Relaxed structures from a DFT study of Mg in place of Zn paired with Mg in place of Zn at the 180° domain wall on (21-30) in wurtzite ZnO

They can include metastable forms and reference structures, such as a clean host or a free molecule. Learned potentials proposed many of the starting structures, and made any amorphous part.

The defect with the wall at one place (Mg2O108Zn106), relaxed in r2SCAN+rVV10:
216
Lattice="10.3901 0 0 0 8.5351 0 -0.0003 3.0373 28.6637" pbc="T T T"
O 2.863 0.241 0.39
O 8.058 0.241 0.39
Zn 4.892 0.256 0.401
Zn 10.087 0.256 0.402
Zn 2.294 2.049 0.76
Zn 7.489 2.05 0.76
O 0.265 2.067 0.755
O 5.46 2.067 0.755
O 2.86 5.735 1.463
Zn 4.886 5.742 1.478
O 8.055 5.735 1.462
Zn 10.081 5.742 1.478
O 0.285 7.566 1.799
Zn 2.259 7.557 1.786
O 5.48 7.566 1.799
Zn 7.454 7.557 1.786
O 2.88 2.684 2.505
Zn 4.851 2.687 2.5
O 8.075 2.685 2.505
Zn 10.047 2.687 2.499
O 0.283 4.511 2.862
Zn 2.256 4.512 2.852
O 5.478 4.511 2.862
Zn 7.45 4.513 2.852
O 2.876 8.172 3.554
Zn 4.847 8.177 3.561
O 8.071 8.173 3.555
Zn 10.041 8.177 3.561
O 0.279 1.468 3.913
Zn 2.25 1.463 3.913
O 5.474 1.469 3.913
Zn 7.446 1.463 3.912
O 2.876 5.121 4.617
Zn 4.846 5.124 4.622
O 8.071 5.122 4.616
Zn 10.041 5.124 4.621
O 0.279 6.953 4.963
Zn 2.252 6.952 4.961
O 5.474 6.954 4.964
Zn 7.447 6.952 4.961
O 2.876 2.074 5.671
Zn 4.848 2.075 5.673
O 8.071 2.075 5.671
Zn 10.043 2.076 5.672
O 0.278 3.904 6.025
Zn 2.251 3.903 6.023
O 5.473 3.904 6.025
Zn 7.445 3.904 6.023
O 2.875 7.56 6.723
Zn 4.848 7.562 6.725
O 8.071 7.561 6.723
Zn 10.043 7.562 6.724
O 0.279 0.855 7.078
Zn 2.251 0.854 7.078
O 5.472 0.855 7.08
Zn 7.445 0.854 7.078
O 2.875 4.513 7.783
Zn 4.847 4.514 7.785
O 8.071 4.515 7.782
Zn 10.043 4.514 7.785
O 0.278 6.344 8.133
Zn 2.251 6.343 8.133
O 5.472 6.343 8.134
Zn 7.445 6.344 8.134
O 2.875 1.463 8.839
Zn 4.848 1.464 8.842
O 8.071 1.465 8.837
Zn 10.043 1.465 8.838
O 0.278 3.293 9.19
Zn 2.25 3.292 9.189
O 5.472 3.293 9.19
Zn 7.444 3.294 9.187
O 2.876 6.952 9.893
Zn 4.849 6.953 9.895
O 8.068 6.953 9.894
Zn 10.041 6.953 9.893
O 0.277 8.781 10.247
Zn 2.25 8.779 10.246
Zn 7.447 8.787 10.249
O 5.471 8.782 10.252
O 2.876 3.902 10.948
O 8.07 3.904 10.945
Zn 10.042 3.902 10.95
Zn 4.848 3.903 10.952
O 0.278 5.731 11.299
Zn 2.251 5.73 11.299
O 5.47 5.732 11.303
Zn 7.445 5.73 11.306
O 2.869 9.387 12.01
Zn 4.843 9.385 12.018
O 8.065 9.381 12.016
Zn 10.04 9.392 12.005
Zn 7.447 2.68 12.346
O 0.276 2.687 12.359
Zn 2.247 2.684 12.353
O 5.473 2.683 12.356
O 2.87 6.341 13.06
Zn 4.841 6.349 13.063
O 8.065 6.345 13.063
Zn 10.038 6.338 13.055
O 0.254 8.174 13.429
Zn 2.227 8.162 13.406
O 5.484 8.169 13.421
Mg 7.445 8.166 13.419
O 2.881 3.298 14.11
Zn 4.855 3.294 14.121
O 8.074 3.288 14.113
Zn 10.049 3.296 14.131
O 0.28 5.125 14.472
Zn 2.252 5.121 14.476
O 5.477 5.122 14.466
Zn 7.453 5.113 14.469
O 2.863 8.775 15.173
Zn 4.839 8.782 15.181
O 8.095 8.771 15.167
Mg 10.054 8.786 15.201
O 0.263 2.068 15.514
Zn 2.288 2.075 15.497
O 5.454 2.066 15.509
Zn 7.482 2.053 15.499
O 2.866 5.738 16.219
O 8.054 5.74 16.218
Zn 4.896 5.756 16.214
Zn 10.088 5.76 16.223
Zn 2.294 7.545 16.58
O 0.264 7.569 16.586
O 5.456 7.569 16.581
Zn 7.487 7.558 16.569
Zn 0.303 2.694 17.372
O 2.333 2.677 17.366
Zn 5.493 2.687 17.371
O 7.523 2.673 17.363
Zn 2.902 4.485 17.732
O 4.931 4.501 17.724
Zn 8.089 4.484 17.727
O 10.119 4.502 17.729
O 2.337 8.168 18.439
Zn 5.499 8.175 18.45
O 7.526 8.168 18.435
Zn 0.309 8.168 18.454
Zn 2.934 9.991 18.76
O 4.908 9.999 18.773
Zn 8.129 9.99 18.759
O 10.104 9.997 18.77
Zn 0.341 5.12 19.472
O 2.313 5.12 19.477
Zn 5.537 5.12 19.47
O 7.508 5.118 19.475
Zn 2.939 6.946 19.828
O 4.911 6.944 19.836
Zn 8.131 6.946 19.824
O 10.104 6.944 19.84
Zn 0.345 10.608 20.533
O 2.316 10.604 20.53
Zn 5.541 10.609 20.535
O 7.511 10.604 20.529
Zn 2.942 3.896 20.882
O 4.913 3.901 20.883
Zn 8.138 3.896 20.881
O 10.109 3.9 20.884
Zn 0.346 7.557 21.598
O 2.317 7.554 21.593
Zn 5.541 7.557 21.596
O 7.512 7.553 21.59
Zn 2.94 9.385 21.936
O 4.914 9.386 21.939
Zn 8.135 9.384 21.935
O 10.109 9.387 21.94
Zn 0.345 4.507 22.643
O 2.317 4.507 22.641
Zn 5.539 4.508 22.642
O 7.511 4.506 22.64
Zn 2.942 6.334 22.997
O 4.914 6.335 22.999
Zn 8.137 6.334 22.996
O 10.109 6.335 23
Zn 0.343 9.994 23.703
O 2.316 9.991 23.701
Zn 5.538 9.993 23.703
O 7.511 9.991 23.7
Zn 2.943 3.285 24.044
O 4.914 3.289 24.049
Zn 8.138 3.285 24.043
O 10.109 3.288 24.049
Zn 0.345 6.946 24.757
O 2.316 6.941 24.757
Zn 5.54 6.947 24.757
O 7.511 6.941 24.756
Zn 2.943 8.768 25.104
O 4.914 8.773 25.11
Zn 8.139 8.768 25.103
O 10.109 8.773 25.11
Zn 0.34 3.897 25.814
O 2.312 3.898 25.804
Zn 5.535 3.897 25.814
O 7.507 3.897 25.803
Zn 2.939 5.721 26.169
O 4.91 5.724 26.163
Zn 8.134 5.721 26.168
O 10.105 5.724 26.163
Zn 0.336 9.387 26.88
O 2.31 9.378 26.867
Zn 5.532 9.387 26.879
O 7.506 9.379 26.866
Zn 2.904 11.202 27.187
O 4.931 11.209 27.203
Zn 8.099 11.203 27.187
O 10.126 11.209 27.203
O 2.33 6.342 27.913
O 7.525 6.341 27.912
Zn 0.301 6.36 27.908
Zn 5.496 6.36 27.908
Zn 2.899 8.153 28.264
O 4.928 8.169 28.275
Zn 8.093 8.153 28.264
O 10.122 8.168 28.275

The defect with the wall at one place (Mg2O108Zn106), relaxed in r2SCAN+rVV10:
216
Lattice="10.3901 0 0 0 8.5351 0 -0.0003 3.0373 28.6637" pbc="T T T"
O 2.863 0.241 0.391
O 8.058 0.241 0.391
Zn 4.892 0.256 0.402
Zn 10.087 0.256 0.403
Zn 2.294 2.049 0.758
Zn 7.489 2.05 0.758
O 0.265 2.067 0.753
O 5.46 2.068 0.754
O 2.859 5.734 1.463
Zn 4.886 5.741 1.479
O 8.055 5.735 1.463
Zn 10.081 5.741 1.478
O 0.285 7.565 1.8
Zn 2.259 7.557 1.787
O 5.48 7.566 1.8
Zn 7.454 7.557 1.786
O 2.88 2.684 2.503
Zn 4.851 2.687 2.498
O 8.075 2.685 2.503
Zn 10.047 2.687 2.498
O 0.283 4.511 2.863
Zn 2.256 4.512 2.853
O 5.478 4.511 2.863
Zn 7.45 4.512 2.852
O 2.876 8.172 3.555
Zn 4.847 8.177 3.562
O 8.071 8.172 3.555
Zn 10.041 8.177 3.561
O 0.279 1.468 3.911
Zn 2.25 1.463 3.911
O 5.474 1.469 3.911
Zn 7.445 1.463 3.911
O 2.876 5.121 4.617
Zn 4.846 5.124 4.622
O 8.071 5.121 4.617
Zn 10.041 5.123 4.622
O 0.279 6.953 4.964
Zn 2.252 6.952 4.961
O 5.474 6.953 4.964
Zn 7.447 6.952 4.962
O 2.876 2.075 5.669
Zn 4.848 2.075 5.671
O 8.071 2.075 5.669
Zn 10.043 2.076 5.67
O 0.278 3.904 6.026
Zn 2.251 3.903 6.025
O 5.473 3.903 6.026
Zn 7.445 3.903 6.024
O 2.875 7.56 6.724
Zn 4.848 7.561 6.726
O 8.071 7.561 6.724
Zn 10.043 7.561 6.725
O 0.279 0.855 7.076
Zn 2.251 0.854 7.076
O 5.472 0.855 7.078
Zn 7.445 0.854 7.076
O 2.875 4.513 7.784
Zn 4.848 4.513 7.786
O 8.071 4.514 7.783
Zn 10.043 4.514 7.785
O 0.278 6.343 8.134
Zn 2.251 6.342 8.134
O 5.473 6.343 8.135
Zn 7.445 6.344 8.135
O 2.875 1.464 8.836
Zn 4.848 1.465 8.839
O 8.071 1.466 8.834
Zn 10.043 1.466 8.835
O 0.278 3.294 9.192
Zn 2.251 3.293 9.192
O 5.472 3.294 9.193
Zn 7.444 3.295 9.19
O 2.876 6.95 9.894
Zn 4.849 6.951 9.897
O 8.068 6.953 9.895
Zn 10.041 6.951 9.894
O 0.278 8.781 10.241
Zn 2.25 8.779 10.242
O 5.471 8.782 10.247
Zn 7.446 8.787 10.244
O 8.07 3.905 10.949
O 2.876 3.902 10.951
Zn 4.849 3.904 10.954
Zn 10.043 3.903 10.952
O 0.278 5.732 11.302
Zn 2.251 5.731 11.302
O 5.47 5.733 11.307
Zn 7.446 5.731 11.308
O 2.87 9.389 12.004
Zn 4.842 9.386 12.011
O 8.064 9.384 12.009
Zn 10.038 9.392 11.997
O 0.276 2.685 12.361
Zn 2.249 2.684 12.359
O 5.473 2.681 12.359
Zn 7.449 2.681 12.352
O 2.87 6.342 13.065
Zn 4.843 6.348 13.07
O 8.064 6.347 13.067
Zn 10.04 6.337 13.061
O 0.253 8.177 13.421
Zn 2.227 8.167 13.4
O 5.484 8.173 13.414
Mg 7.445 8.171 13.413
O 2.877 3.292 14.117
Zn 4.85 3.295 14.118
O 8.07 3.284 14.12
Zn 10.044 3.298 14.125
O 0.277 5.124 14.476
Zn 2.247 5.118 14.47
O 5.473 5.121 14.473
Zn 7.447 5.111 14.463
O 2.861 8.782 15.164
Zn 4.835 8.779 15.17
O 8.092 8.776 15.159
Mg 10.053 8.784 15.19
O 0.281 2.069 15.527
Zn 2.251 2.082 15.534
O 5.475 2.068 15.525
Zn 7.449 2.058 15.536
O 2.884 5.726 16.231
Zn 4.859 5.735 16.243
O 8.076 5.729 16.229
Zn 10.053 5.74 16.251
Zn 7.48 7.56 16.547
Zn 2.288 7.546 16.558
O 0.262 7.563 16.57
O 5.452 7.562 16.564
O 2.864 2.691 17.279
Zn 4.893 2.706 17.271
O 8.057 2.69 17.277
Zn 10.089 2.712 17.272
O 0.267 4.518 17.642
Zn 2.297 4.503 17.631
O 5.461 4.515 17.639
Zn 7.49 4.503 17.625
Zn 0.304 8.17 18.432
O 2.334 8.162 18.422
Zn 5.493 8.176 18.428
O 7.522 8.162 18.417
Zn 2.899 9.971 18.789
O 4.928 9.988 18.784
Zn 8.095 9.97 18.788
O 10.124 9.986 18.782
Zn 0.306 5.127 19.509
O 2.333 5.122 19.493
Zn 5.502 5.126 19.505
O 7.528 5.12 19.489
Zn 2.936 6.943 19.817
Zn 8.127 6.943 19.812
O 4.909 6.951 19.828
O 10.102 6.951 19.831
Zn 0.34 10.605 20.528
O 2.312 10.604 20.536
Zn 5.536 10.606 20.529
O 7.508 10.604 20.535
Zn 2.937 3.897 20.879
O 4.91 3.896 20.889
Zn 8.132 3.897 20.877
O 10.105 3.895 20.89
Zn 0.346 7.563 21.592
O 2.316 7.558 21.585
Zn 5.542 7.563 21.59
O 7.512 7.557 21.583
Zn 2.942 9.383 21.943
O 4.914 9.388 21.944
Zn 8.137 9.382 21.942
O 10.109 9.389 21.944
Zn 0.346 4.508 22.649
O 2.317 4.505 22.644
Zn 5.541 4.508 22.649
O 7.511 4.505 22.643
Zn 2.941 6.335 22.99
O 4.914 6.337 22.992
Zn 8.136 6.335 22.988
O 10.109 6.337 22.993
Zn 0.343 9.994 23.706
O 2.316 9.992 23.704
Zn 5.538 9.994 23.706
O 7.511 9.991 23.703
Zn 2.943 3.286 24.046
Zn 8.138 3.286 24.045
O 4.914 3.289 24.052
O 10.109 3.289 24.053
Zn 0.345 6.947 24.752
O 2.316 6.941 24.752
Zn 5.54 6.947 24.752
O 7.511 6.941 24.751
Zn 2.943 8.766 25.106
O 4.914 8.772 25.112
Zn 8.139 8.767 25.105
O 10.109 8.772 25.112
Zn 0.34 3.897 25.817
O 2.312 3.898 25.806
Zn 5.535 3.897 25.817
O 7.507 3.898 25.805
Zn 2.938 5.723 26.166
O 4.91 5.725 26.16
Zn 8.133 5.723 26.165
O 10.105 5.725 26.16
Zn 0.336 9.386 26.881
O 2.31 9.377 26.868
Zn 5.532 9.387 26.88
O 7.506 9.378 26.867
Zn 2.904 11.202 27.188
O 4.93 11.209 27.204
Zn 8.099 11.203 27.188
O 10.126 11.208 27.205
O 2.33 6.342 27.911
O 7.525 6.341 27.91
Zn 0.301 6.36 27.906
Zn 5.496 6.36 27.906
Zn 2.898 8.153 28.265
O 4.928 8.168 28.276
Zn 8.093 8.152 28.265
O 10.122 8.167 28.276
